Relaxed structures from a DFT study of SiCl4 adsorbed on fluorinated bixbyite Y2O3(111), with 3.1 bridging F per nm²

They can include metastable forms and reference structures, such as a clean host or a free molecule. Learned potentials proposed many of the starting structures, and made any amorphous part.

A slab (Cl4F12O66SiY48), relaxed in r2SCAN+rVV10 with the first 43 atoms held:
131
Lattice="14.9658 0 0 -7.4829 12.9608 0 0 0 30" pbc="T T F"
F 4.047 0.017 5.001
F 12.923 3.493 5
F 5.474 9.456 5.006
F 0.049 6.609 5.212
F -1.782 9.61 5.212
F 1.732 9.696 5.212
O 3.622 6.319 5.573
O -3.82 6.661 5.574
O 0.197 12.935 5.573
O 10.936 0.109 5.799
O 9.258 3.16 5.781
O 2.113 3.43 5.799
O 5.593 3.358 5.781
O 7.597 6.435 5.781
O 9.4 9.412 5.8
Y -1.974 5.538 6.064
Y 3.67 8.479 6.064
Y -1.698 11.896 6.064
Y 3.773 2.04 6.223
Y 7.346 2.067 6.154
Y 11.31 2.242 6.223
Y 9.499 5.325 6.154
Y 5.602 5.561 6.154
Y 7.366 8.671 6.223
Y 0 8.637 6.348
Y 1.764 5.469 6.401
Y -3.626 8.694 6.401
Y 1.86 11.75 6.401
Y 0.272 2.369 6.498
Y -5.563 11.536 6.499
Y 5.291 12.004 6.497
O 1.866 0.789 6.745
O 13.347 1.215 6.743
O 7.237 10.947 6.746
O 5.519 0.789 7.097
O 11.52 4.381 7.097
O -0.263 4.499 7.071
O 5.409 7.783 7.095
O 3.713 10.479 7.072
O -3.451 10.934 7.072
O -1.658 7.551 7.281
O 1.77 7.746 7.28
O -0.112 10.617 7.281
O 7.588 2.327 8.307
O 5.719 5.247 8.31
O 9.186 5.43 8.324
O 11.025 1.959 8.472
O 3.652 2.427 8.465
O 7.78 8.57 8.503
O 2.061 5.149 8.604
O -4.04 8.587 8.633
O 1.972 12.166 8.598
O 0.25 2.134 8.709
O -5.754 11.671 8.705
O 5.482 12.114 8.705
Y 2.115 0.926 9.095
Y 13.098 1.363 9.09
Y 7.226 10.667 9.095
Y 5.623 1.337 9.193
Y 11.002 4.221 9.2
Y 5.865 7.418 9.21
Y 0.021 4.316 9.28
Y -3.758 10.775 9.3
Y 3.702 10.812 9.263
Y 9.133 1.217 9.442
Y 7.484 4.334 9.364
Y 3.983 4.432 9.468
Y 1.895 7.284 9.494
Y -2.077 7.678 9.499
Y 0.206 10.933 9.504
Y 9.356 7.287 9.559
O -0.195 6.468 9.864
O 1.948 9.515 9.858
O 5.423 9.489 9.913
O -1.763 9.903 9.876
O 4.023 0.002 9.993
O 12.948 3.485 9.975
O 7.195 0.05 10.163
O 11.354 6.209 10.243
O 3.956 6.689 10.175
O 5.785 3.234 10.378
O 9.279 3.451 10.436
O 7.422 6.297 10.459
O 13.191 0.875 11.314
O 1.643 1.101 11.327
O 7.574 11.042 11.297
O 9.523 0.84 11.549
O 0.287 4.094 11.48
O -4.117 10.625 11.493
O 3.685 11.169 11.465
O 3.44 4.273 11.569
O 9.542 7.694 11.725
O 1.654 7.458 11.802
O -1.726 7.789 11.798
O 0.189 10.64 11.837
Y -0.132 6.199 12.117
Y 2.142 9.633 12.095
Y 5.534 9.929 12.099
Y -1.992 10.024 12.129
Y -1.746 3.156 12.174
Y -3.906 12.876 12.194
Y 14.961 -0.001 12.263
Y 3.657 6.444 12.393
Y 0.059 12.863 12.397
Y 11.317 0.138 12.536
Y 9.321 2.861 12.505
Y 1.955 3.074 12.542
Y 5.429 3.319 12.529
Y -3.52 6.751 12.484
O 7.132 8.662 12.586
Y 9.147 9.657 12.612
Y 7.57 6.64 12.654
O 7.295 2.126 12.842
O -2.028 5.202 12.834
O 3.98 8.592 12.8
O -1.973 12.142 12.793
O 5.679 5.501 12.919
O 3.792 1.953 13.043
O 11.369 2.299 12.974
F -0.059 2.049 13.396
F -3.483 8.866 13.438
F 5.702 11.913 13.383
F -5.723 11.968 13.393
O 9.264 5.065 13.518
F 1.81 5.245 13.501
F 2.003 12.062 13.567
Cl 8.955 8.167 14.85
Si 9.367 4.862 15.108
Cl 9.499 2.832 15.518
Cl 11.068 5.681 15.858
Cl 7.677 5.397 16.098

A slab (Cl4F12O66SiY48), relaxed in r2SCAN+rVV10 with the first 43 atoms held:
131
Lattice="14.9658 0 0 -7.4829 12.9608 0 0 0 30" pbc="T T F"
F 4.047 0.017 5.001
F 12.923 3.493 5
F 5.474 9.456 5.006
F 0.049 6.609 5.212
F -1.782 9.61 5.212
F 1.732 9.696 5.212
O 3.622 6.319 5.573
O -3.82 6.661 5.574
O 0.197 12.935 5.573
O 10.936 0.109 5.799
O 9.258 3.16 5.781
O 2.113 3.43 5.799
O 5.593 3.358 5.781
O 7.597 6.435 5.781
O 9.4 9.412 5.8
Y -1.974 5.538 6.064
Y 3.67 8.479 6.064
Y -1.698 11.896 6.064
Y 3.773 2.04 6.223
Y 7.346 2.067 6.154
Y 11.31 2.242 6.223
Y 9.499 5.325 6.154
Y 5.602 5.561 6.154
Y 7.366 8.671 6.223
Y 0 8.637 6.348
Y 1.764 5.469 6.401
Y -3.626 8.694 6.401
Y 1.86 11.75 6.401
Y 0.272 2.369 6.498
Y -5.563 11.536 6.499
Y 5.291 12.004 6.497
O 1.866 0.789 6.745
O 13.347 1.215 6.743
O 7.237 10.947 6.746
O 5.519 0.789 7.097
O 11.52 4.381 7.097
O -0.263 4.499 7.071
O 5.409 7.783 7.095
O 3.713 10.479 7.072
O -3.451 10.934 7.072
O -1.658 7.551 7.281
O 1.77 7.746 7.28
O -0.112 10.617 7.281
O 7.582 2.313 8.294
O 5.713 5.228 8.287
O 9.161 5.392 8.287
O 11.046 1.944 8.457
O 3.653 2.408 8.46
O 7.751 8.594 8.451
O 2.035 5.14 8.612
O -4.045 8.63 8.614
O 1.99 12.152 8.623
O 0.261 2.145 8.727
O -5.731 11.657 8.732
O 5.484 12.099 8.726
Y 2.113 0.927 9.073
Y 13.105 1.364 9.094
Y 7.226 10.659 9.104
Y 5.641 1.345 9.184
Y 10.996 4.207 9.183
Y 5.822 7.411 9.181
Y 0.008 4.346 9.325
Y 7.489 4.324 9.339
Y -3.714 10.762 9.328
Y 3.706 10.785 9.331
Y 9.154 1.239 9.433
Y 3.978 4.428 9.434
Y 9.317 7.304 9.425
Y 1.879 7.268 9.507
Y -2.134 7.672 9.491
Y 0.231 10.961 9.521
O -0.256 6.505 9.895
O 1.927 9.502 9.92
O -1.718 9.895 9.913
O 12.953 3.483 9.996
O 5.47 9.465 9.999
O -3.441 12.955 10.011
O 11.271 6.198 10.138
O 3.955 6.665 10.139
O 7.202 0.105 10.217
O 5.803 3.227 10.356
O 9.281 3.397 10.368
O 7.381 6.33 10.358
O 13.209 0.878 11.32
O 1.666 1.049 11.33
O 7.619 10.986 11.329
O 9.592 0.868 11.525
O 3.463 4.237 11.515
O 9.422 7.879 11.488
O 0.298 4.189 11.567
O -3.901 10.658 11.644
O 3.713 11.108 11.556
O 1.696 7.332 11.746
O -1.98 7.814 11.759
O 0.193 10.796 11.821
Y -3.985 12.923 12.135
Y -1.731 3.195 12.203
Y -0.278 6.366 12.177
Y 2.091 9.514 12.193
Y 5.579 9.848 12.205
Y -1.821 9.896 12.186
Y 7.465 12.947 12.266
Y 7.774 0.022 12.405
Y 3.661 6.376 12.389
Y 11.15 6.572 12.385
Y 11.353 0.158 12.542
Y 9.389 3.092 12.52
Y 5.482 3.322 12.493
Y 7.611 6.588 12.508
Y 1.982 3.124 12.556
Y 9.176 9.688 12.569
O -2.113 5.223 12.784
O 3.994 8.526 12.797
O 7.387 2.19 12.879
O 9.348 5.275 12.861
O 5.723 5.476 12.862
O 3.85 1.931 12.961
O 11.378 2.329 13.035
O 7.269 8.689 13.05
O -1.969 12.236 13.305
F -0.028 2.03 13.384
F 5.747 11.899 13.401
F -5.703 11.994 13.395
F 2.093 12.208 13.621
F 2.168 5.083 13.671
F -4.213 8.441 13.67
Cl 0.051 8.581 14.028
Si -2.027 12.175 14.906
Cl -2.658 10.311 15.432
Cl -0.157 12.519 15.64
Cl 4.178 0.522 15.782

A slab (Cl4F12O66SiY48), relaxed in r2SCAN+rVV10 with the first 43 atoms held:
131
Lattice="14.9658 0 0 -7.4829 12.9608 0 0 0 30" pbc="T T F"
F 4.047 0.017 5.001
F 12.923 3.493 5
F 5.474 9.456 5.006
F 0.049 6.609 5.212
F -1.782 9.61 5.212
F 1.732 9.696 5.212
O 3.622 6.319 5.573
O -3.82 6.661 5.574
O 0.197 12.935 5.573
O 10.936 0.109 5.799
O 9.258 3.16 5.781
O 2.113 3.43 5.799
O 5.593 3.358 5.781
O 7.597 6.435 5.781
O 9.4 9.412 5.8
Y -1.974 5.538 6.064
Y 3.67 8.479 6.064
Y -1.698 11.896 6.064
Y 3.773 2.04 6.223
Y 7.346 2.067 6.154
Y 11.31 2.242 6.223
Y 9.499 5.325 6.154
Y 5.602 5.561 6.154
Y 7.366 8.671 6.223
Y 0 8.637 6.348
Y 1.764 5.469 6.401
Y -3.626 8.694 6.401
Y 1.86 11.75 6.401
Y 0.272 2.369 6.498
Y -5.563 11.536 6.499
Y 5.291 12.004 6.497
O 1.866 0.789 6.745
O 13.347 1.215 6.743
O 7.237 10.947 6.746
O 5.519 0.789 7.097
O 11.52 4.381 7.097
O -0.263 4.499 7.071
O 5.409 7.783 7.095
O 3.713 10.479 7.072
O -3.451 10.934 7.072
O -1.658 7.551 7.281
O 1.77 7.746 7.28
O -0.112 10.617 7.281
O 7.617 2.28 8.316
O 5.705 5.222 8.29
O 9.166 5.384 8.299
O 7.761 8.58 8.448
O 11.044 1.94 8.479
O 3.653 2.415 8.459
O 2.028 5.149 8.614
O -4.044 8.616 8.605
O 2.002 12.155 8.634
O 0.237 2.14 8.726
O -5.747 11.672 8.708
O 5.502 12.108 8.728
Y 2.114 0.926 9.102
Y 13.086 1.351 9.122
Y 7.24 10.655 9.09
Y 5.648 1.326 9.193
Y 10.98 4.205 9.192
Y 5.819 7.398 9.17
Y 0.002 4.328 9.285
Y 7.487 4.302 9.344
Y -3.748 10.789 9.294
Y 3.731 10.797 9.292
Y 3.97 4.419 9.439
Y 9.326 7.302 9.441
Y 9.175 1.218 9.543
Y 1.871 7.288 9.513
Y -2.118 7.698 9.496
Y 0.232 10.934 9.515
O -0.242 6.487 9.875
O 1.977 9.514 9.886
O 5.474 9.451 9.945
O -1.759 9.918 9.871
O 4.038 0.012 9.993
O 12.935 3.466 10.018
O 11.313 6.211 10.144
O 7.253 0.067 10.223
O 3.922 6.683 10.159
O 7.375 6.331 10.344
O 5.781 3.224 10.353
O 9.275 3.373 10.396
O 1.621 1.064 11.325
O 7.63 10.992 11.298
O 13.099 0.909 11.452
O 0.251 4.142 11.515
O 3.433 4.249 11.521
O 9.456 7.881 11.511
O -4.044 10.667 11.511
O 3.783 11.13 11.508
O 9.653 0.906 11.721
O 1.608 7.444 11.837
O -1.855 7.816 11.822
O 0.172 10.62 11.805
Y -0.254 6.277 12.105
Y 2.168 9.642 12.136
Y 5.634 9.766 12.147
Y -1.974 10.021 12.115
Y -1.672 3.186 12.188
Y -3.877 12.892 12.198
Y 7.457 12.94 12.311
Y 3.625 6.395 12.393
Y -3.78 6.602 12.367
Y 0.096 12.87 12.43
Y 1.965 3.078 12.543
Y 5.419 3.32 12.502
Y 7.608 6.571 12.487
Y 9.174 9.726 12.538
Y 9.231 3.09 12.579
O 9.362 5.301 12.691
Y 3.855 12.941 12.699
O 7.293 2.168 12.811
O -2.119 5.183 12.775
O 3.998 8.525 12.785
O -1.936 12.157 12.819
O 5.686 5.484 12.855
O 3.788 1.959 13.043
O 7.296 8.66 13.031
F 0.03 2.093 13.344
F 5.817 11.648 13.292
F -5.707 11.988 13.404
O 11.329 2.458 13.463
F -3.931 8.703 13.53
F 2.006 11.691 13.454
F 1.951 5.173 13.558
Cl 12.907 0.758 15.055
Si 11.257 2.364 15.095
Cl 9.556 3.769 15.347
Cl 9.962 0.787 15.662
Cl 12.463 3.527 16.298
